Relaxed structures: Pt(111) on HfO2(001) (tetragonal zirconia structure)

The metal film is strained to fit the substrate, and the learned potential PET-MAD placed it. DFT then relaxed the substrate's upper half and the film's two nearest planes, with the rest of the film rigid.

The substrate's slab alone (20 Hf and 40 O atoms), relaxed in r2SCAN+rVV10:
60
Lattice="3.5686 3.5686 0 -7.1372 10.7058 0 0 0 29.4878" pbc="T T F"
O -1.844 3.571 5.5
O 1.724 3.571 5.5
O -1.844 7.14 5.5
O -5.413 10.708 5.5
O -1.844 10.708 5.5
Hf -0.063 3.571 6.439
Hf 3.506 3.571 6.439
Hf -3.631 7.139 6.439
Hf -0.063 7.139 6.439
Hf -3.631 10.708 6.439
O -0.059 1.786 7.373
O -0.059 5.355 7.373
O -3.628 8.924 7.373
O -0.059 8.924 7.373
O -3.628 12.492 7.373
O -1.828 3.57 8.092
O 1.741 3.57 8.092
O -1.828 7.139 8.092
O -5.396 10.707 8.092
O -1.828 10.707 8.092
Hf -1.78 5.355 9.068
Hf 1.788 5.355 9.068
Hf -5.349 8.923 9.068
Hf -1.78 8.923 9.068
Hf -5.349 12.492 9.068
O 0 1.784 10.091
O -3.569 5.353 10.091
O 0 5.353 10.091
O -3.569 8.921 10.091
O -3.569 12.49 10.091
O -1.774 3.572 10.716
O 1.795 3.565 10.715
O -1.776 7.128 10.715
O -5.344 10.702 10.715
O -1.774 10.709 10.715
Hf 0.005 3.566 11.702
Hf -3.566 7.13 11.706
Hf 0.002 7.128 11.697
Hf -3.565 10.702 11.699
Hf -3.566 14.267 11.704
O 0.1 1.781 12.659
O -3.506 5.339 12.663
O 0.131 5.35 12.66
O -3.431 8.921 12.662
O -3.474 12.483 12.671
O -1.662 3.576 13.414
O 1.902 3.562 13.413
O -1.679 7.108 13.415
O -5.242 10.695 13.405
O -1.654 10.713 13.413
Hf 1.863 5.352 14.328
Hf -5.278 8.918 14.342
Hf -1.706 8.912 14.314
Hf -5.269 12.483 14.331
Hf -1.705 5.344 14.359
O 0.087 1.779 15.262
O -3.493 5.338 15.268
O 0.09 5.353 15.276
O -3.482 8.92 15.263
O -3.485 12.481 15.279

The substrate's slab alone (20 Hf and 40 O atoms), relaxed in r2SCAN+rVV10:
60
Lattice="3.5686 3.5686 0 -7.1372 10.7058 0 0 0 29.4878" pbc="T T F"
O -1.844 3.571 5.5
O 1.724 3.571 5.5
O -1.844 7.14 5.5
O -5.413 10.708 5.5
O -1.844 10.708 5.5
Hf -0.063 3.571 6.439
Hf 3.506 3.571 6.439
Hf -3.631 7.139 6.439
Hf -0.063 7.139 6.439
Hf -3.631 10.708 6.439
O -0.059 1.786 7.373
O -0.059 5.355 7.373
O -3.628 8.924 7.373
O -0.059 8.924 7.373
O -3.628 12.492 7.373
O -1.828 3.57 8.092
O 1.741 3.57 8.092
O -1.828 7.139 8.092
O -5.396 10.707 8.092
O -1.828 10.707 8.092
Hf -1.78 5.355 9.068
Hf 1.788 5.355 9.068
Hf -5.349 8.923 9.068
Hf -1.78 8.923 9.068
Hf -5.349 12.492 9.068
O 0 1.784 10.091
O -3.569 5.353 10.091
O 0 5.353 10.091
O -3.569 8.921 10.091
O -3.569 12.49 10.091
O -1.785 3.568 10.707
O 1.784 3.568 10.707
O -1.785 7.137 10.707
O -5.353 10.705 10.707
O -1.785 10.705 10.707
Hf 0.002 3.564 11.695
Hf -3.566 7.133 11.695
Hf 0.002 7.133 11.695
Hf -3.566 10.701 11.695
Hf -3.566 14.27 11.695
O -0.025 1.78 12.659
O -0.025 5.348 12.659
O -3.594 8.917 12.659
O -0.025 8.917 12.659
O -3.594 12.486 12.659
O -1.824 3.564 13.403
O 1.744 3.564 13.403
O -1.825 7.132 13.403
O -5.393 10.701 13.403
O -1.824 10.701 13.403
Hf 1.733 1.779 14.329
Hf -1.835 5.348 14.329
Hf 1.733 5.348 14.329
Hf -5.404 8.917 14.329
Hf -1.835 8.917 14.329
O -0.048 1.779 15.264
O -0.048 5.348 15.264
O -3.616 8.917 15.264
O -0.048 8.917 15.264
O -3.616 12.485 15.264

The strained film alone (36 Pt atoms), relaxed in r2SCAN+rVV10:
36
Lattice="3.5686 3.5686 0 -7.1372 10.7058 0 0 0 29.4878" pbc="T T F"
Pt 0.507 2.091 17.653
Pt -1.476 4.073 17.653
Pt 1.3 4.866 17.653
Pt -3.458 6.056 17.653
Pt -0.683 6.849 17.653
Pt -2.665 8.832 17.653
Pt -4.648 10.814 17.653
Pt -1.873 11.607 17.653
Pt -3.855 13.59 17.653
Pt -1.122 2.45 19.839
Pt 1.654 3.242 19.839
Pt -0.329 5.225 19.839
Pt -2.312 7.208 19.839
Pt 0.464 8.001 19.839
Pt -4.294 9.19 19.839
Pt -1.519 9.983 19.839
Pt -6.277 11.173 19.839
Pt -3.501 11.966 19.839
Pt 0.035 3.612 21.979
Pt 2.811 4.405 21.979
Pt -1.947 5.595 21.979
Pt 0.828 6.388 21.979
Pt -3.93 7.577 21.979
Pt -1.154 8.37 21.979
Pt -5.912 9.56 21.979
Pt -3.137 10.353 21.979
Pt -5.119 12.335 21.979
Pt 0.432 2.026 24.246
Pt -1.551 4.009 24.246
Pt 1.225 4.802 24.246
Pt -3.533 5.991 24.246
Pt -0.758 6.784 24.246
Pt -2.74 8.767 24.246
Pt -4.723 10.749 24.246
Pt -1.947 11.542 24.246
Pt -3.93 13.525 24.246
